Relaxed surfaces of CaZr2Rh3 (P4/mmm)

Miller indices refer to the conventional cell with roughly a = 3.3 Å, c = 10.2 Å. A slab's termination, or an adsorbate's site, needn't be the most stable one. Unless it was free, the lattice is the bulk crystal's, which may come from another functional.

A (001) slab (2 Ca, 6 Rh and 4 Zr atoms), relaxed in RPBE:
12
Lattice="4.7005 0 0 0 4.7005 0 0 0 25.635" pbc="T T F"
Ca 0 0 7.795
Rh 2.35 0 9.708
Rh 0 2.35 9.708
Zr 2.35 2.35 11.013
Zr 0 0 11.18
Rh 2.35 0 12.817
Rh 0 2.35 12.817
Zr 2.35 2.35 14.455
Zr 0 0 14.622
Rh 2.35 0 15.927
Rh 0 2.35 15.927
Ca 2.35 2.35 17.84

A (001) slab with H2O added as an adsorbate (4 Ca, 2 H, 1 O, 12 Rh and 8 Zr atoms), relaxed in RPBE with the first 14 atoms held:
27
Lattice="4.7005 4.7005 0 -4.7005 4.7005 0 0 0 25.635" pbc="T T F"
Ca 0 0 6.545
Ca 0 4.701 6.545
Rh 0 2.35 8.458
Rh -2.35 4.701 8.458
Rh 2.35 4.701 8.458
Rh 0 7.051 8.458
Zr -2.35 2.35 9.763
Zr 2.35 2.35 9.763
Zr 0 0 9.93
Zr 0 4.701 9.93
Rh 0 2.35 11.567
Rh -2.35 4.701 11.567
Rh 2.35 4.701 11.567
Rh 0 7.051 11.567
Zr -2.349 2.354 13.206
Zr -2.349 7.047 13.206
Zr -4.69 4.701 13.36
Zr -0.016 4.701 13.358
Rh 2.346 4.7 14.615
Rh 0.012 2.346 14.682
Rh -2.358 4.701 14.701
Rh 0.012 7.055 14.682
Ca 2.395 2.428 16.627
Ca 2.394 6.972 16.628
H 4.003 4.705 16.956
O 3.521 4.71 17.838
H 4.257 4.712 18.487

A (001) slab with H2O added as an adsorbate (4 Ca, 2 H, 1 O, 12 Rh and 8 Zr atoms), relaxed in RPBE with the first 14 atoms held:
27
Lattice="4.7005 4.7005 0 -4.7005 4.7005 0 0 0 25.635" pbc="T T F"
Ca 0 0 6.545
Ca 0 4.701 6.545
Rh 0 2.35 8.458
Rh -2.35 4.701 8.458
Rh 2.35 4.701 8.458
Rh 0 7.051 8.458
Zr -2.35 2.35 9.763
Zr 2.35 2.35 9.763
Zr 0 0 9.93
Zr 0 4.701 9.93
Rh 0 2.35 11.567
Rh -2.35 4.701 11.567
Rh 2.35 4.701 11.567
Rh 0 7.051 11.567
Zr -2.35 2.35 13.197
Zr 2.348 2.35 13.205
Zr -0.001 0.006 13.36
Zr -0.001 4.694 13.36
Rh -0.006 2.35 14.678
Rh -2.35 4.702 14.671
Rh 2.35 4.699 14.671
Rh 0.006 7.051 14.655
Ca -2.273 7.051 16.64
Ca 2.269 7.051 16.581
H 0.626 1.582 18.771
O 1.231 2.35 18.848
H 0.626 3.118 18.771

A (001) slab with NH3 added as an adsorbate (4 Ca, 3 H, 1 N, 12 Rh and 8 Zr atoms), relaxed in RPBE with the first 14 atoms held:
28
Lattice="4.7005 4.7005 0 -4.7005 4.7005 0 0 0 25.635" pbc="T T F"
Ca 0 0 6.545
Ca 0 4.701 6.545
Rh 0 2.35 8.458
Rh -2.35 4.701 8.458
Rh 2.35 4.701 8.458
Rh 0 7.051 8.458
Zr -2.35 2.35 9.763
Zr 2.35 2.35 9.763
Zr 0 0 9.93
Zr 0 4.701 9.93
Rh 0 2.35 11.567
Rh -2.35 4.701 11.567
Rh 2.35 4.701 11.567
Rh 0 7.051 11.567
Zr -2.35 2.351 13.2
Zr 2.35 2.351 13.207
Zr 0 0 13.361
Zr 0 4.701 13.361
Rh -0.002 2.35 14.669
Rh -2.35 4.699 14.668
Rh 2.35 4.704 14.669
Rh 0.003 7.051 14.668
Ca -2.354 2.356 16.594
Ca -2.349 7.051 16.652
N 2.197 2.523 19.241
H 1.573 3.292 19.511
H -2.882 6.38 19.688
H -1.602 7.41 19.697
